Relaxed structures: P4/mmm NbRu(101) on Fm-3m TiC(100)

2 cells of NbRu(101) on 3 of TiC(100), with [010] along [011]; the film is strained by +0.7% and +0.6% in the plane and −0.8% along its normal. The learned potential PET-MAD placed the film on the substrate, for up to three pairs of terminations. DFT then relaxed up to 6 Å on each side of the interface, with the rest of the substrate held and the rest of the film rigid, and the same atoms of each slab alone.

The interface (18 C, 12 Nb, 12 Ru and 18 Ti atoms), relaxed in r2SCAN+rVV10:
60
Lattice="3.0589 0 0 0 9.1767 0 0 0 38.4" pbc="T T F"
C 3.058 0 7.029
C 3.058 3.059 7.029
C 3.058 6.118 7.029
Ti 1.528 1.53 7.13
Ti 1.528 4.589 7.13
Ti 1.528 7.648 7.13
Ti 3.058 0.002 9.219
C 1.528 1.529 9.203
Ti 3.058 3.061 9.219
C 1.528 4.588 9.203
Ti 3.058 6.12 9.219
C 1.528 7.647 9.203
C 3.059 -0.001 11.356
Ti 1.528 1.532 11.364
C 3.059 3.058 11.356
Ti 1.528 4.591 11.364
C 3.059 6.117 11.356
Ti 1.528 7.65 11.364
C 1.529 1.531 13.527
Ti 3.058 3.075 13.501
C 1.529 4.592 13.535
Ti 3.058 6.12 13.53
C 1.529 7.646 13.534
Ti 3.058 9.162 13.503
Ti 1.531 1.53 15.599
C 0 0.009 15.673
C 0 3.053 15.672
Ti 1.529 4.608 15.678
C 3.058 6.119 15.748
Ti 1.529 7.631 15.68
Ti 0 0.031 17.705
Ti 0.001 3.036 17.698
C 1.527 4.537 17.925
Ti 3.057 6.116 17.898
C 1.527 7.7 17.916
C 1.536 1.533 18.035
Nb 1.522 4.1 20.02
Nb 1.522 8.105 20.013
Ru 3.014 1.576 20.118
Ru 3.048 6.091 20.764
Nb 1.514 1.472 22.158
Ru 3.045 8.522 22.362
Ru 3.044 3.753 22.509
Nb 1.517 6.199 22.84
Ru 3.042 1.34 24.508
Nb 1.513 3.377 24.643
Nb 1.514 8.225 24.751
Ru 3.044 5.59 24.914
Nb 1.514 0.786 26.962
Ru 3.043 3.08 26.962
Nb 1.514 5.375 26.962
Ru 3.043 7.669 26.962
Nb 1.516 3.016 29.196
Nb 1.516 7.604 29.196
Ru 3.041 0.709 29.272
Ru 3.041 5.298 29.272
Ru 3.05 2.999 31.25
Ru 3.05 7.587 31.25
Nb 1.515 0.721 31.474
Nb 1.515 5.309 31.474

The strained slab of P4/mmm NbRu(101) alone (12 Nb and 12 Ru atoms), relaxed in r2SCAN+rVV10:
24
Lattice="3.0589 0 0 0 9.1767 0 0 0 25.6" pbc="T T F"
Nb 1.522 3.953 7.16
Nb 1.522 8.545 7.159
Ru 3.052 1.68 7.389
Ru 3.052 6.269 7.389
Ru 3.051 4.003 9.301
Ru 3.051 8.591 9.302
Nb 1.522 1.666 9.48
Nb 1.522 6.253 9.476
Nb 1.522 3.476 11.593
Nb 1.522 8.065 11.594
Ru 3.051 1.108 11.838
Ru 3.051 5.698 11.838
Nb 1.522 1.099 13.927
Ru 3.052 3.394 13.927
Nb 1.522 5.688 13.927
Ru 3.052 7.982 13.927
Ru 3.05 1.022 16.237
Nb 1.524 3.329 16.161
Ru 3.05 5.611 16.237
Nb 1.524 7.917 16.161
Ru 0 3.312 18.216
Ru 0 7.901 18.216
Nb 1.524 1.034 18.439
Nb 1.524 5.623 18.439
